Relaxed surfaces of CaCoSi (P4/nmm)

Miller indices refer to the conventional cell with roughly a = 4.0 Å, c = 6.7 Å. A slab's termination, or an adsorbate's site, needn't be the most stable one. Unless it was free, the lattice is the bulk crystal's, which may come from another functional.

A (001) slab (8 Ca, 8 Co and 8 Si atoms), relaxed in r2SCAN:
24
Lattice="5.6541 0 0 0 5.7645 0 0 0 26.0468" pbc="T T F"
Ca 1.414 0 7.491
Ca 4.241 2.882 7.491
Si 4.241 0 8.553
Si 1.414 2.882 8.553
Co 0 1.441 9.658
Co 2.827 1.441 9.658
Co 0 4.323 9.658
Co 2.827 4.323 9.658
Si 1.414 0 10.782
Si 4.241 2.882 10.782
Ca 4.241 0 11.829
Ca 1.414 2.882 11.829
Ca 1.414 0 14.218
Ca 4.241 2.882 14.218
Si 4.241 0 15.265
Si 1.414 2.882 15.265
Co 0 1.441 16.389
Co 2.827 1.441 16.389
Co 0 4.323 16.389
Co 2.827 4.323 16.389
Si 1.414 0 17.494
Si 4.241 2.882 17.494
Ca 4.241 0 18.556
Ca 1.414 2.882 18.556

A (001) slab with H added as an adsorbate (16 Ca, 16 Co, 1 H and 16 Si atoms, net moment 0.2 μB), relaxed in r2SCAN with the first 24 atoms held:
49
Lattice="5.6541 5.7645 0 -5.6541 5.7645 0 0 0 26.0468" pbc="T T F"
Ca -1.414 2.882 6.241
Ca -4.241 5.764 6.241
Ca 1.414 5.764 6.241
Ca -1.414 8.647 6.241
Si 1.414 2.882 7.303
Si -1.414 5.764 7.303
Si 4.241 5.764 7.303
Si 1.414 8.647 7.303
Co 0 1.441 8.408
Co -2.827 4.323 8.408
Co 0 4.323 8.408
Co 2.827 4.323 8.408
Co -2.827 7.206 8.408
Co 0 7.206 8.408
Co 2.827 7.206 8.408
Co 0 10.088 8.408
Si -1.414 2.882 9.532
Si -4.241 5.764 9.532
Si 1.414 5.764 9.532
Si -1.414 8.647 9.532
Ca 1.414 2.882 10.579
Ca -1.414 5.764 10.579
Ca 4.241 5.764 10.579
Ca 1.414 8.647 10.579
Ca -1.414 2.884 12.967
Ca -4.24 5.763 12.967
Ca 1.416 5.762 12.987
Ca -1.416 8.649 12.987
Si 1.421 2.898 14.03
Si 4.234 5.748 14.03
Si -1.403 5.78 14.018
Si 1.403 8.631 14.018
Co 0 1.441 15.115
Co -2.827 4.323 15.107
Co 0.01 4.332 15.163
Co 2.827 4.323 15.197
Co -2.826 7.227 15.159
Co 0 7.206 15.182
Co 2.826 7.185 15.159
Co -0.01 10.079 15.163
Si -1.422 2.889 16.173
Si -4.232 5.758 16.173
Si 1.428 5.752 16.297
Si -1.428 8.66 16.297
Ca -1.418 5.765 17.29
Ca 1.418 8.646 17.29
Ca 1.287 2.75 17.482
Ca 4.367 5.897 17.482
H 0 1.441 18.862

A (001) slab with H added as an adsorbate (16 Ca, 16 Co, 1 H and 16 Si atoms), relaxed in r2SCAN with the first 24 atoms held:
49
Lattice="5.6541 5.7645 0 -5.6541 5.7645 0 0 0 26.0468" pbc="T T F"
Ca -1.414 2.882 6.241
Ca -4.241 5.764 6.241
Ca 1.414 5.764 6.241
Ca -1.414 8.647 6.241
Si 1.414 2.882 7.303
Si -1.414 5.764 7.303
Si 4.241 5.764 7.303
Si 1.414 8.647 7.303
Co 0 1.441 8.408
Co -2.827 4.323 8.408
Co 0 4.323 8.408
Co 2.827 4.323 8.408
Co -2.827 7.206 8.408
Co 0 7.206 8.408
Co 2.827 7.206 8.408
Co 0 10.088 8.408
Si -1.414 2.882 9.532
Si -4.241 5.764 9.532
Si 1.414 5.764 9.532
Si -1.414 8.647 9.532
Ca 1.414 2.882 10.579
Ca -1.414 5.764 10.579
Ca 4.241 5.764 10.579
Ca 1.414 8.647 10.579
Ca -1.413 2.883 12.983
Ca -4.24 5.765 12.971
Ca 1.413 5.764 12.966
Ca -1.414 8.646 12.983
Si 1.414 2.883 14.018
Si -1.412 5.765 14.024
Si 4.239 5.765 14.023
Si 1.414 8.645 14.017
Co 0.006 1.436 15.163
Co -2.833 4.328 15.164
Co 0.003 4.325 15.156
Co 2.825 4.324 15.156
Co -2.833 7.2 15.166
Co 0.003 7.205 15.156
Co 2.825 7.205 15.156
Co 0.005 10.092 15.161
Si -4.242 5.763 16.232
Si -1.413 2.882 16.252
Si 1.414 5.765 16.259
Si -1.413 8.647 16.252
Ca 1.414 2.888 17.32
Ca -1.417 5.764 17.319
Ca 4.25 5.764 17.321
Ca 1.413 8.645 17.321
H -4.261 5.75 17.912

A (001) slab with N added as an adsorbate (16 Ca, 16 Co, 1 N and 16 Si atoms), relaxed in r2SCAN with the first 24 atoms held:
49
Lattice="5.6541 5.7645 0 -5.6541 5.7645 0 0 0 26.0468" pbc="T T F"
Ca -1.414 2.882 6.241
Ca -4.241 5.764 6.241
Ca 1.414 5.764 6.241
Ca -1.414 8.647 6.241
Si 1.414 2.882 7.303
Si -1.414 5.764 7.303
Si 4.241 5.764 7.303
Si 1.414 8.647 7.303
Co 0 1.441 8.408
Co -2.827 4.323 8.408
Co 0 4.323 8.408
Co 2.827 4.323 8.408
Co -2.827 7.206 8.408
Co 0 7.206 8.408
Co 2.827 7.206 8.408
Co 0 10.088 8.408
Si -1.414 2.882 9.532
Si -4.241 5.764 9.532
Si 1.414 5.764 9.532
Si -1.414 8.647 9.532
Ca 1.414 2.882 10.579
Ca -1.414 5.764 10.579
Ca 4.241 5.764 10.579
Ca 1.414 8.647 10.579
Ca -1.413 2.882 12.969
Ca -4.24 5.764 12.956
Ca 1.414 5.764 12.956
Ca -1.413 8.647 12.956
Si 1.384 2.882 14.025
Si -1.413 5.712 14.016
Si 4.241 5.817 14.016
Si 1.443 8.647 14.025
Co 2.806 4.359 15.072
Co -2.848 7.17 15.072
Co 0.021 7.17 15.072
Co 0.021 10.123 15.072
Co -0.005 1.455 15.187
Co -2.822 4.309 15.187
Co -0.005 4.309 15.187
Co 2.832 7.22 15.187
Si -1.414 8.647 16.062
Si -4.241 5.764 16.244
Si 1.414 5.764 16.244
Si -1.413 2.882 16.307
Ca 1.678 2.882 17.39
Ca 4.24 5.471 17.395
Ca -1.414 6.058 17.395
Ca 1.149 8.647 17.39
N -1.413 8.647 17.788
